Relaxed crystal structures

HgIn2Se4 (P3m1), relaxed in r2SCAN+rVV10:
{"group": "P3m1", "cell": {"a": 4.149, "c": 13.151}, "sites": [["Se", "1a", 0, 0, 0], ["Hg", "1b", "1/3", "2/3", 0.0728], ["Se", "1b", "1/3", "2/3", 0.2863], ["In", "1c", "2/3", "1/3", 0.3869], ["Se", "1a", 0, 0, 0.5043], ["In", "1a", 0, 0, 0.7004], ["Se", "1b", "1/3", "2/3", 0.7828]]}
